Relaxed structures: I41/amd ZrSiO4(100) on P21/c Ag2SiS3(10-1)

2 cells of ZrSiO4(100) on 1 of Ag2SiS3(10-1), with [010] along [010]; the film is strained by +0.1% and −3.7% in the plane and +1.6% along its normal. The learned potential PET-MAD placed the film on the substrate, for up to three pairs of terminations. DFT then relaxed up to 6 Å on each side of the interface, with the rest of the substrate held and the rest of the film rigid, and the same atoms of each slab alone.

The interface (24 Ag, 96 O, 36 S, 36 Si and 24 Zr atoms), relaxed in r2SCAN+rVV10:
216
Lattice="6.6115 0 0 0 11.5389 0 0 0 56" pbc="T T F"
S 4.198 0.822 7.368
S 4.877 8.892 7.412
Ag 2.662 9.858 7.489
S 0.827 11.297 8.052
Si 5.295 10.809 8.158
Ag 3.349 1.84 9.434
Ag 3.798 8.373 9.733
Si 0.85 11.022 10.195
S 5.342 10.746 10.39
Ag 0.905 3.632 10.509
S 4.996 3.421 10.576
S 5.479 6.8 10.753
S 1.849 9.319 10.947
S 1.556 1.223 11.173
S 2.246 5.504 11.391
Si 4.414 5.214 11.511
Ag 3.842 0.478 11.931
Ag 0.186 8.002 12.523
Ag 6.21 2.492 12.723
Ag 2.574 9.777 13.364
Si 2.28 5.275 13.58
S 4.436 4.983 13.702
S 4.982 9.268 13.917
S 4.6 1.23 14.137
S 1.294 3.565 14.268
S 1.676 7.066 14.488
S 1.13 11.351 14.703
Si 5.585 11.059 14.825
Ag 5.88 6.557 15.041
Ag 3.083 2.45 15.8
Ag 3.529 8.254 15.895
Ag 0.731 4.146 16.655
Si 1.026 11.183 16.871
S 5.482 10.891 16.993
S 4.935 3.637 17.208
S 5.317 7.139 17.428
S 2.011 9.474 17.558
S 1.629 1.436 17.779
S 2.176 5.721 17.994
Si 4.332 5.429 18.116
Ag 4.037 0.927 18.332
Ag 0.223 8.358 19.091
Ag 6.388 2.624 19.186
Ag 2.574 10.055 19.945
Si 2.28 5.553 20.161
S 4.436 5.261 20.284
S 4.982 9.546 20.498
S 4.6 1.508 20.719
S 1.294 3.843 20.849
S 1.676 7.345 21.069
S 1.13 0.091 21.284
Si 5.585 11.338 21.407
Ag 5.88 6.836 21.622
Ag 3.012 2.726 22.298
Ag 3.441 8.654 22.459
Ag 0.696 4.582 23.105
Si 1.119 11.453 23.48
S 5.563 11.135 23.6
S 4.968 3.89 23.881
S 5.048 7.396 24.06
S 2.225 9.901 24.298
S 1.716 1.72 24.366
Ag 0.833 7.903 24.355
Ag 4.227 1.484 24.5
Si 4.14 5.631 24.805
S 2.051 5.748 24.803
Ag 0.151 3.463 25.662
S 4.631 5.384 26.927
Ag 6.465 6.937 27.143
S 1.728 3.637 27.554
Si 2.582 5.519 27.767
S 2.065 7.611 27.813
O 5.975 10.478 29.439
O 5.954 4.729 29.517
O 2.812 5.526 29.468
O 2.629 11.498 29.455
Si 5.959 0.137 30.503
O 4.769 1.244 30.461
O 0.538 1.255 30.505
O 4.764 7.041 30.465
Si 5.942 5.915 30.591
O 0.56 6.979 30.62
Zr 2.641 7.44 30.633
O 3.837 9.247 30.554
O 1.444 9.254 30.632
Si 2.643 10.351 30.561
Zr 2.646 1.579 30.702
Zr 5.966 3.09 30.736
O 3.86 3.409 30.68
Si 2.68 4.488 30.718
Zr 5.961 8.886 30.709
O 1.443 3.477 30.793
O 5.885 5.008 31.944
O 2.701 5.597 31.882
O 5.938 10.775 31.88
O 2.667 11.3 31.901
O 2.656 2.021 32.791
O 5.937 2.698 32.784
O 2.649 7.835 32.758
O 5.924 8.479 32.775
Zr 2.642 0.202 34.013
O 0.561 0.632 34.011
O 4.723 0.63 34.027
Si 5.947 1.668 34.022
Si 2.639 3.09 34.002
O 1.418 4.138 33.974
O 3.859 4.137 33.997
Zr 5.942 4.565 34.011
Zr 2.642 5.989 34.008
O 0.56 6.41 34.006
O 4.717 6.41 34.038
Si 5.944 7.446 34.016
Si 2.639 8.864 33.999
O 1.412 9.903 33.998
O 3.865 9.904 34.015
Zr 5.944 10.336 33.996
O 2.635 2.077 35.244
O 5.951 2.706 35.242
O 2.635 7.846 35.244
O 5.951 8.476 35.242
O 5.944 4.96 36.121
O 2.639 5.592 36.12
O 5.944 10.729 36.121
O 2.639 11.361 36.12
Si 5.947 0.217 37.359
O 0.558 1.263 37.36
O 4.725 1.261 37.357
Zr 2.64 1.672 37.359
Zr 5.943 3.108 37.359
O 1.415 3.519 37.362
O 3.86 3.523 37.355
Si 2.638 4.565 37.358
Si 5.947 5.987 37.359
O 0.558 7.032 37.36
O 4.725 7.031 37.357
Zr 2.64 7.442 37.359
Zr 5.943 8.878 37.359
O 1.415 9.288 37.362
O 3.86 9.292 37.355
Si 2.638 10.334 37.358
O 5.94 4.962 38.598
O 2.645 5.591 38.596
O 5.94 10.731 38.598
O 2.645 11.361 38.596
O 2.638 2.075 39.474
O 5.944 2.707 39.474
O 2.638 7.845 39.474
O 5.944 8.476 39.474
Zr 2.638 0.224 40.713
O 0.554 0.638 40.709
O 4.721 0.634 40.716
Si 5.943 1.68 40.712
Si 2.641 3.102 40.712
O 1.419 4.146 40.711
O 3.864 4.147 40.714
Zr 5.946 4.557 40.713
Zr 2.638 5.993 40.713
O 0.554 6.407 40.709
O 4.721 6.403 40.716
Si 5.943 7.449 40.712
Si 2.641 8.872 40.712
O 1.419 9.915 40.711
O 3.864 9.917 40.714
Zr 5.946 10.327 40.713
O 2.635 2.077 41.952
O 5.951 2.706 41.95
O 2.635 7.846 41.952
O 5.951 8.476 41.95
O 5.944 4.96 42.828
O 2.639 5.592 42.828
O 5.944 10.729 42.828
O 2.639 11.361 42.828
Si 5.944 0.215 44.06
O 0.559 1.253 44.06
O 4.718 1.254 44.058
Zr 2.639 1.689 44.07
Zr 5.945 3.092 44.069
O 1.412 3.529 44.062
O 3.865 3.528 44.057
Si 2.64 4.567 44.059
Si 5.944 5.985 44.06
O 0.559 7.023 44.06
O 4.718 7.024 44.058
Zr 2.639 7.458 44.07
Zr 5.945 8.862 44.069
O 1.412 9.299 44.062
O 3.865 9.298 44.057
Si 2.64 10.336 44.059
O 5.944 4.945 45.293
O 2.638 5.607 45.292
O 5.944 10.714 45.293
O 2.638 11.377 45.292
O 2.642 2.132 46.167
O 5.942 2.649 46.166
O 2.642 7.901 46.167
O 5.942 8.418 46.166
Zr 2.639 0.262 47.353
Zr 5.944 4.514 47.352
Zr 2.639 6.032 47.353
Zr 5.944 10.283 47.352
O 0.527 0.61 47.536
O 4.751 0.61 47.54
Si 5.945 1.721 47.528
Si 2.638 3.057 47.53
O 1.445 4.169 47.54
O 3.831 4.17 47.543
O 0.527 6.38 47.536
O 4.751 6.379 47.54
Si 5.945 7.49 47.528
Si 2.638 8.826 47.53
O 1.445 9.939 47.54
O 3.831 9.939 47.543
O 2.638 1.882 48.615
O 5.945 2.895 48.614
O 2.638 7.652 48.615
O 5.945 8.664 48.614

The strained slab of I41/amd ZrSiO4(100) alone (96 O, 24 Si and 24 Zr atoms), relaxed in r2SCAN+rVV10:
144
Lattice="6.6115 0 0 0 11.5389 0 0 0 33.6" pbc="T T F"
O 2.638 0.03 7.226
O 5.945 4.781 7.226
O 2.638 5.8 7.226
O 5.945 10.55 7.226
Si 5.944 0.191 8.307
O 0.524 1.304 8.298
O 4.754 1.304 8.297
O 1.448 3.508 8.299
O 3.83 3.508 8.298
Si 2.639 4.62 8.308
Si 5.944 5.96 8.307
O 0.524 7.073 8.298
O 4.754 7.073 8.296
O 1.448 9.277 8.299
O 3.83 9.277 8.298
Si 2.639 10.39 8.308
Zr 2.639 1.651 8.481
Zr 5.944 3.161 8.481
Zr 2.639 7.42 8.481
Zr 5.944 8.93 8.481
O 5.944 5.035 9.667
O 2.64 5.546 9.668
O 5.944 10.805 9.667
O 2.64 11.316 9.668
O 2.64 2.072 10.544
O 5.944 2.74 10.543
O 2.64 7.841 10.544
O 5.944 8.509 10.543
Zr 2.639 0.222 11.767
O 0.559 0.658 11.772
O 4.718 0.659 11.776
Si 5.945 1.697 11.776
Si 2.638 3.115 11.776
O 1.413 4.154 11.772
O 3.865 4.153 11.776
Zr 5.945 4.59 11.767
Zr 2.639 5.992 11.767
O 0.559 6.427 11.772
O 4.718 6.429 11.776
Si 5.945 7.466 11.776
Si 2.638 8.885 11.776
O 1.413 9.924 11.772
O 3.865 9.922 11.776
Zr 5.945 10.359 11.767
O 2.634 2.092 13.008
O 5.95 2.721 13.007
O 2.634 7.861 13.008
O 5.95 8.491 13.007
O 5.944 4.975 13.885
O 2.638 5.607 13.885
O 5.944 10.744 13.885
O 2.638 11.376 13.885
Si 5.946 0.232 15.123
O 0.557 1.278 15.125
O 4.724 1.276 15.121
Zr 2.639 1.687 15.124
Zr 5.943 3.123 15.124
O 1.414 3.534 15.127
O 3.86 3.538 15.12
Si 2.637 4.58 15.123
Si 5.946 6.002 15.123
O 0.557 7.047 15.125
O 4.724 7.046 15.121
Zr 2.639 7.457 15.124
Zr 5.943 8.893 15.124
O 1.414 9.303 15.127
O 3.86 9.307 15.12
Si 2.637 10.349 15.123
O 5.94 4.976 16.362
O 2.645 5.606 16.361
O 5.94 10.746 16.362
O 2.645 11.376 16.361
O 2.638 2.09 17.239
O 5.944 2.722 17.239
O 2.638 7.86 17.239
O 5.944 8.491 17.239
Zr 2.637 0.239 18.477
O 4.72 0.649 18.48
O 0.554 0.653 18.474
Si 5.943 1.695 18.477
Si 2.64 3.117 18.477
O 1.418 4.161 18.475
O 3.863 4.162 18.479
Zr 5.945 4.572 18.477
Zr 2.637 6.008 18.477
O 0.554 6.423 18.474
O 4.72 6.418 18.48
Si 5.943 7.464 18.477
Si 2.64 8.887 18.477
O 1.418 9.931 18.475
O 3.863 9.932 18.479
Zr 5.945 10.342 18.477
O 2.634 2.092 19.716
O 5.95 2.721 19.715
O 2.634 7.861 19.716
O 5.95 8.491 19.715
O 5.944 4.975 20.593
O 2.638 5.607 20.593
O 5.944 10.744 20.593
O 2.638 11.376 20.593
Si 5.943 0.23 21.824
O 0.558 1.268 21.824
O 4.718 1.269 21.822
Zr 2.638 1.704 21.835
Zr 5.944 3.107 21.833
O 1.412 3.544 21.827
O 3.865 3.543 21.822
Si 2.639 4.582 21.823
Si 5.943 6 21.824
O 0.558 7.038 21.824
O 4.718 7.039 21.822
Zr 2.638 7.473 21.835
Zr 5.944 8.877 21.833
O 1.412 9.314 21.827
O 3.865 9.313 21.822
Si 2.639 10.351 21.823
O 5.943 4.96 23.058
O 2.638 5.622 23.057
O 5.943 10.729 23.058
O 2.638 11.392 23.057
O 2.641 2.147 23.932
O 5.941 2.664 23.931
O 2.641 7.916 23.932
O 5.941 8.433 23.931
Zr 2.638 0.277 25.117
Zr 5.943 4.529 25.117
Zr 2.638 6.047 25.117
Zr 5.943 10.298 25.117
O 0.526 0.625 25.3
O 4.751 0.625 25.305
Si 5.944 1.736 25.292
Si 2.638 3.072 25.295
O 1.445 4.184 25.305
O 3.831 4.184 25.307
O 0.526 6.395 25.3
O 4.751 6.394 25.305
Si 5.944 7.505 25.292
Si 2.638 8.841 25.295
O 1.445 9.954 25.305
O 3.831 9.954 25.307
O 2.638 1.897 26.379
O 5.945 2.91 26.378
O 2.638 7.667 26.379
O 5.945 8.679 26.378
